Relaxed surfaces of SiTi3Os4 (Im-3m)

Miller indices refer to the conventional cell with roughly a = 6.1 Å. A slab's termination, or an adsorbate's site, needn't be the most stable one. Unless it was free, the lattice is the bulk crystal's, which may come from another functional.

A (110) slab (12 Os, 3 Si and 9 Ti atoms), relaxed in r2SCAN with the first 8 atoms held:
24
Lattice="5.2674 0 0 -1.7558 4.9661 0 0 0 25.452" pbc="T T F"
Ti 0 0 11.651
Os 2.634 0 11.651
Os -0.878 2.483 11.651
Si 1.756 2.483 11.651
Os 0.878 1.242 13.801
Ti 3.512 1.242 13.801
Ti 0 3.725 13.801
Os 2.634 3.725 13.801
Ti 1.756 2.483 7.261
Si 0 0 7.425
Os 2.634 0 7.446
Os -0.878 2.483 7.446
Ti 3.52 1.236 9.453
Os 0.885 1.252 9.522
Ti -0.008 3.73 9.453
Os 2.626 3.714 9.522
Si 0 0 15.935
Os 2.634 0 15.941
Os -0.878 2.483 15.941
Ti 1.756 2.483 15.982
Os 0.911 1.288 17.977
Os 2.601 3.678 17.977
Ti 3.579 1.194 18.141
Ti -0.068 3.772 18.141

A (211) slab (20 Os, 5 Si and 15 Ti atoms), relaxed in r2SCAN with the first 16 atoms held:
40
Lattice="5.2674 0 0 0 8.6016 0 0 0 25.8738" pbc="T T F"
Ti 0 0 11.075
Os 2.634 0 11.075
Si 0 4.301 11.075
Os 2.634 4.301 11.075
Os 0.878 2.15 12.316
Ti 3.512 2.15 12.316
Os 0.878 6.451 12.316
Ti 3.512 6.451 12.316
Si 1.756 0 13.558
Os 4.389 0 13.558
Ti 1.756 4.301 13.558
Os 4.389 4.301 13.558
Ti 0 2.15 14.799
Os 2.634 2.15 14.799
Ti 0 6.451 14.799
Os 2.634 6.451 14.799
Ti 5.151 2.114 7.389
Ti 5.151 6.488 7.389
Os 2.555 2.008 7.577
Os 2.555 6.594 7.577
Ti 3.432 4.301 8.441
Os 0.773 4.301 8.537
Os 0.856 0 8.591
Si 3.576 0 8.645
Ti 1.749 2.181 9.824
Ti 1.749 6.421 9.824
Os 4.401 2.176 9.852
Os 4.401 6.426 9.852
Os 0.901 0 15.962
Os 0.852 4.301 16.011
Si 3.512 4.301 15.979
Ti 3.509 0 16.057
Os 4.456 2.161 17.267
Os 4.456 6.44 17.267
Ti 1.756 2.126 17.39
Ti 1.756 6.476 17.39
Os 2.583 4.301 18.244
Si 0.076 0 18.306
Os 2.718 0 18.349
Ti 0.059 4.301 18.467

A (310) slab (24 Os, 6 Si and 18 Ti atoms), relaxed in r2SCAN with the first 16 atoms held:
48
Lattice="6.0823 0 0 -3.0411 9.6169 0 0 0 25.2786" pbc="T T F"
Os 1.521 0 11.197
Os 4.562 0 11.197
Ti 0 4.808 11.197
Ti 3.041 4.808 11.197
Os 1.521 2.885 12.158
Os 4.562 2.885 12.158
Ti 0 7.694 12.158
Si 3.041 7.694 12.158
Ti 0 0.962 13.12
Ti 3.041 0.962 13.12
Os -1.521 5.77 13.12
Os 1.521 5.77 13.12
Si 0 3.847 14.082
Ti 3.041 3.847 14.082
Os -1.521 8.655 14.082
Os 1.521 8.655 14.082
Ti 3.041 2.722 7.438
Ti 0 2.767 7.375
Os -1.414 7.672 7.569
Os 1.414 7.672 7.569
Ti 3.041 5.853 8.192
Os 1.511 1.075 8.315
Os 4.571 1.075 8.315
Si 0 5.784 8.45
Os 1.519 3.884 9.217
Os 4.563 3.884 9.217
Ti 3.041 8.653 9.184
Ti 0 8.707 9.272
Ti 0 1.92 10.214
Si 3.041 1.915 10.255
Os -1.538 6.723 10.261
Os 1.538 6.723 10.261
Os 1.514 1.95 15.038
Os 4.568 1.95 15.038
Ti 0 6.721 15.066
Ti 3.041 6.731 15.071
Si 0 9.591 15.893
Os -1.495 4.77 16.047
Os 1.495 4.77 16.047
Ti 3.041 9.61 16.046
Os -1.483 7.647 16.927
Os 1.483 7.647 16.927
Ti 0 2.733 17.067
Ti 3.041 2.854 17.079
Os 1.601 0.877 17.682
Os 4.481 0.877 17.682
Si 3.041 5.906 17.687
Ti 0 5.86 17.895

A (411) slab (32 Os, 8 Si and 24 Ti atoms), relaxed in r2SCAN with the first 24 atoms held:
64
Lattice="8.6016 0 0 -4.3008 9.1234 0 0 0 25.452" pbc="T T F"
Ti 0 2.027 10.934
Si 4.301 2.027 10.934
Os -2.15 6.589 10.934
Os 2.15 6.589 10.934
Ti 2.15 4.055 11.651
Ti 6.451 4.055 11.651
Os 0 8.617 11.651
Os 4.301 8.617 11.651
Os 2.15 1.521 12.368
Os 6.451 1.521 12.368
Si 0 6.082 12.368
Ti 4.301 6.082 12.368
Os 0 3.548 13.084
Os 4.301 3.548 13.084
Ti -2.15 8.11 13.084
Ti 2.15 8.11 13.084
Si 0 1.014 13.801
Ti 4.301 1.014 13.801
Os -2.15 5.575 13.801
Os 2.15 5.575 13.801
Ti 2.15 3.041 14.518
Ti 6.451 3.041 14.518
Os 0 7.603 14.518
Os 4.301 7.603 14.518
Ti 2.146 0.977 7.387
Ti 6.456 0.977 7.387
Os 0 5.389 7.538
Os 4.301 5.728 7.628
Ti 4.301 3.171 8.088
Si 0 3.054 8.235
Os -2.29 7.762 8.195
Os 2.29 7.762 8.195
Os 0 0.608 8.724
Os 4.301 0.619 8.707
Ti -2.132 5.072 8.676
Ti 2.132 5.072 8.676
Ti 0 7.11 9.317
Os 2.175 2.549 9.469
Os 6.426 2.549 9.469
Si 4.301 7.143 9.614
Os 4.301 4.547 10.242
Ti -2.131 9.115 10.196
Ti 2.131 9.115 10.196
Os 0 4.573 10.276
Os 2.145 0.514 15.232
Os 6.457 0.514 15.232
Ti 0 5.091 15.212
Si 4.301 5.064 15.211
Os 0 2.469 15.99
Os 4.301 2.511 16.037
Ti -2.179 7.036 15.977
Ti 2.179 7.036 15.977
Si 4.301 0.007 16.59
Os 2.172 4.498 16.685
Os 6.43 4.498 16.685
Ti 4.301 9.096 16.736
Os 0 6.608 17.236
Ti 2.183 1.853 17.419
Ti 6.419 1.853 17.419
Os 4.301 6.605 17.351
Si 0 4.171 17.766
Os -2.111 8.475 17.891
Os 2.111 8.475 17.891
Ti 4.301 4.281 18.001

A (431) slab (36 Os, 9 Si and 27 Ti atoms), relaxed in r2SCAN with the first 32 atoms held:
72
Lattice="5.2674 0 0 1.7558 17.9057 0 0 0 24.8391" pbc="T T F"
Os 2.634 5.165 10.332
Ti 5.267 5.165 10.332
Ti 3.512 14.118 10.332
Os 6.145 14.118 10.332
Os 0.878 2.755 10.928
Ti 3.512 2.755 10.928
Si 1.756 11.708 10.928
Os 4.389 11.708 10.928
Ti 1.756 0.344 11.525
Os 4.389 0.344 11.525
Os 2.634 9.297 11.525
Ti 5.267 9.297 11.525
Os 0.878 6.887 12.121
Si 3.512 6.887 12.121
Ti 1.756 15.84 12.121
Os 4.389 15.84 12.121
Ti 1.756 4.476 12.718
Os 4.389 4.476 12.718
Os 2.634 13.429 12.718
Ti 5.267 13.429 12.718
Os 2.634 2.066 13.314
Si 5.267 2.066 13.314
Ti 3.512 11.019 13.314
Os 6.145 11.019 13.314
Ti 1.756 8.609 13.911
Os 4.389 8.609 13.911
Os 2.634 17.561 13.911
Ti 5.267 17.561 13.911
Os 2.634 6.198 14.507
Ti 5.267 6.198 14.507
Si 3.512 15.151 14.507
Os 6.145 15.151 14.507
Ti 3.513 17.16 7.442
Os 2.608 8.171 7.525
Si 5.195 8.158 7.568
Os 6.25 17.115 7.599
Ti 3.457 5.85 7.878
Ti 1.727 14.784 7.901
Os 0.795 5.792 8.086
Os 4.36 14.82 8.091
Ti 5.296 12.36 8.505
Si 1.742 3.448 8.625
Os 4.357 3.459 8.65
Os 2.635 12.445 8.665
Ti 5.282 1.089 9.008
Ti 3.485 10.006 9.007
Os 2.612 1.067 9.111
Os 6.085 9.97 9.159
Ti 1.734 7.563 9.708
Os 4.342 7.549 9.808
Os 2.644 16.533 9.779
Si 5.269 16.536 9.801
Os 0.884 3.779 15.062
Ti 3.529 3.781 15.094
Os 4.396 12.728 15.074
Ti 1.762 12.758 15.099
Os 4.462 1.389 15.717
Os 2.63 10.311 15.704
Si 5.255 10.264 15.69
Ti 1.821 1.348 15.816
Os 0.904 7.917 16.193
Os 4.434 16.814 16.162
Ti 3.518 7.965 16.376
Ti 1.788 16.87 16.353
Os 4.408 5.505 16.788
Si 1.707 5.599 16.798
Os 2.662 14.36 16.777
Ti 5.257 14.457 16.934
Os 6.173 12.044 17.238
Os 2.689 3.351 17.293
Ti 5.381 3.145 17.432
Ti 3.622 11.958 17.412

A (431) slab (36 Os, 9 Si and 27 Ti atoms), relaxed in r2SCAN with the first 28 atoms held:
72
Lattice="5.2674 0 0 1.7558 17.9057 0 0 0 25.4355" pbc="T T F"
Ti 1.756 4.476 10.928
Os 4.389 4.476 10.928
Os 2.634 13.429 10.928
Ti 5.267 13.429 10.928
Os 2.634 2.066 11.525
Si 5.267 2.066 11.525
Ti 3.512 11.019 11.525
Os 6.145 11.019 11.525
Ti 1.756 8.609 12.121
Os 4.389 8.609 12.121
Os 2.634 17.561 12.121
Ti 5.267 17.561 12.121
Os 2.634 6.198 12.718
Ti 5.267 6.198 12.718
Si 3.512 15.151 12.718
Os 6.145 15.151 12.718
Os 0.878 3.788 13.314
Ti 3.512 3.788 13.314
Ti 1.756 12.741 13.314
Os 4.389 12.741 13.314
Ti 1.756 1.377 13.911
Os 4.389 1.377 13.911
Os 2.634 10.33 13.911
Si 5.267 10.33 13.911
Os 0.878 7.92 14.507
Ti 3.512 7.92 14.507
Ti 1.756 16.873 14.507
Os 4.389 16.873 14.507
Ti 5.139 0.963 7.403
Os 2.572 0.766 7.55
Ti 1.713 7.558 8.026
Si 5.303 16.416 8.052
Os 2.617 16.517 8.062
Os 4.466 7.46 8.202
Ti 5.27 5.114 8.48
Ti 3.49 14.085 8.471
Os 2.588 5.236 8.689
Os 6.117 14.104 8.651
Ti 3.455 2.776 9.021
Os 0.809 2.706 9.126
Si 1.732 11.726 9.216
Os 4.348 11.746 9.238
Ti 5.271 9.355 9.618
Os 2.606 9.338 9.712
Ti 1.734 0.337 9.753
Os 4.374 0.341 9.78
Ti 1.735 15.82 10.316
Os 0.875 6.894 10.375
Si 3.5 6.891 10.401
Os 4.365 15.821 10.372
Os 2.681 14.497 15.036
Si 1.758 5.501 15.087
Os 4.397 5.505 15.092
Ti 5.286 14.467 15.13
Os 2.639 3.096 15.672
Ti 5.272 3.111 15.695
Os 6.203 12.062 15.679
Ti 3.539 12.024 15.832
Os 4.394 9.56 16.181
Si 3.487 0.639 16.278
Os 0.869 0.697 16.301
Ti 1.729 9.664 16.33
Os 2.676 7.227 16.751
Os 6.234 16.241 16.758
Ti 5.335 7.193 16.937
Ti 3.561 16.21 16.973
Si 1.83 13.858 17.266
Os 4.412 13.864 17.311
Os 0.878 4.715 17.365
Ti 3.467 4.852 17.512
Os 4.416 2.415 17.839
Ti 1.869 2.325 18.014

A (321) slab (28 Os, 7 Si and 21 Ti atoms), relaxed in r2SCAN with the first 20 atoms held:
56
Lattice="5.2674 0 0 -1.7558 13.1392 0 0 0 26.0789" pbc="T T F"
Si 0 2.816 11.414
Os 2.634 2.816 11.414
Os -0.878 9.385 11.414
Ti 1.756 9.385 11.414
Os 0.878 0.469 12.227
Ti 3.512 0.469 12.227
Ti 0 7.039 12.227
Os 2.634 7.039 12.227
Os 0.878 4.693 13.039
Ti 3.512 4.693 13.039
Si 0 11.262 13.039
Os 2.634 11.262 13.039
Ti 1.756 2.346 13.852
Os 4.389 2.346 13.852
Os 0.878 8.916 13.852
Ti 3.512 8.916 13.852
Ti 0 0 14.665
Os 2.634 0 14.665
Os -0.878 6.57 14.665
Si 1.756 6.57 14.665
Ti -0.114 1.368 7.409
Os 2.571 1.169 7.57
Ti -0.12 5.676 8.217
Si 1.78 12.114 8.274
Os -0.915 12.209 8.273
Os 2.569 5.724 8.418
Ti 3.419 3.303 8.833
Os 0.774 3.287 8.935
Ti -0.022 9.796 8.904
Os 2.594 9.863 9.078
Ti 1.738 0.937 9.797
Os 4.38 0.959 9.83
Os 0.863 7.525 9.78
Si 3.529 7.575 9.799
Ti 1.747 5.143 10.591
Os 4.398 5.146 10.607
Os 0.851 11.72 10.635
Ti 3.49 11.718 10.584
Os -0.851 10.803 15.402
Ti 0.018 4.244 15.494
Os 2.651 4.222 15.457
Ti 1.753 10.786 15.495
Os 0.878 1.881 16.245
Si 3.514 1.874 16.219
Os 2.694 8.446 16.258
Ti 0.03 8.418 16.417
Os 0.893 6.04 16.997
Ti 3.487 6.141 17.141
Os 2.696 12.688 17.086
Ti 0.006 12.625 17.216
Si 3.587 10.347 17.684
Os 0.938 10.354 17.747
Os 4.432 3.733 17.773
Ti 1.804 3.774 17.954
Os 2.544 1.472 18.465
Ti 0.019 1.456 18.635

A (321) slab (28 Os, 7 Si and 21 Ti atoms), relaxed in r2SCAN with the first 24 atoms held:
56
Lattice="5.2674 0 0 -1.7558 13.1392 0 0 0 25.2661" pbc="T T F"
Os 0.878 3.285 10.601
Ti 3.512 3.285 10.601
Ti 0 9.854 10.601
Os 2.634 9.854 10.601
Ti 1.756 0.939 11.414
Os 4.389 0.939 11.414
Os 0.878 7.508 11.414
Si 3.512 7.508 11.414
Ti 1.756 5.162 12.227
Os 4.389 5.162 12.227
Os 0.878 11.731 12.227
Ti 3.512 11.731 12.227
Si 0 2.816 13.039
Os 2.634 2.816 13.039
Os -0.878 9.385 13.039
Ti 1.756 9.385 13.039
Os 0.878 0.469 13.852
Ti 3.512 0.469 13.852
Ti 0 7.039 13.852
Os 2.634 7.039 13.852
Os 0.878 4.693 14.665
Ti 3.512 4.693 14.665
Si 0 11.262 14.665
Os 2.634 11.262 14.665
Ti 3.405 6.078 7.411
Ti -0.053 12.657 7.427
Os 0.843 5.892 7.561
Os 2.704 12.573 7.612
Ti 3.515 10.269 8.102
Si 1.752 3.694 8.268
Os 4.318 3.779 8.265
Os 0.831 10.409 8.299
Ti -0.002 1.439 8.852
Ti 1.7 7.997 8.85
Os 2.602 1.421 8.953
Os -0.946 7.944 8.97
Ti -0.012 5.641 9.79
Os 2.625 5.647 9.835
Os -0.882 12.211 9.832
Si 1.748 12.199 9.863
Os 4.435 2.37 15.41
Ti 1.772 2.352 15.507
Os 0.893 8.902 15.452
Ti 3.527 8.933 15.47
Os 2.691 0.003 16.269
Si 1.737 6.516 16.27
Os 4.383 6.573 16.293
Ti -1.733 13.122 16.437
Os 2.727 4.264 16.966
Os -0.847 10.678 16.992
Ti 1.738 10.806 17.14
Ti 0.05 4.257 17.186
Os 0.903 1.948 17.73
Si 3.589 1.939 17.689
Os 2.688 8.422 17.67
Ti 0.13 8.336 17.85
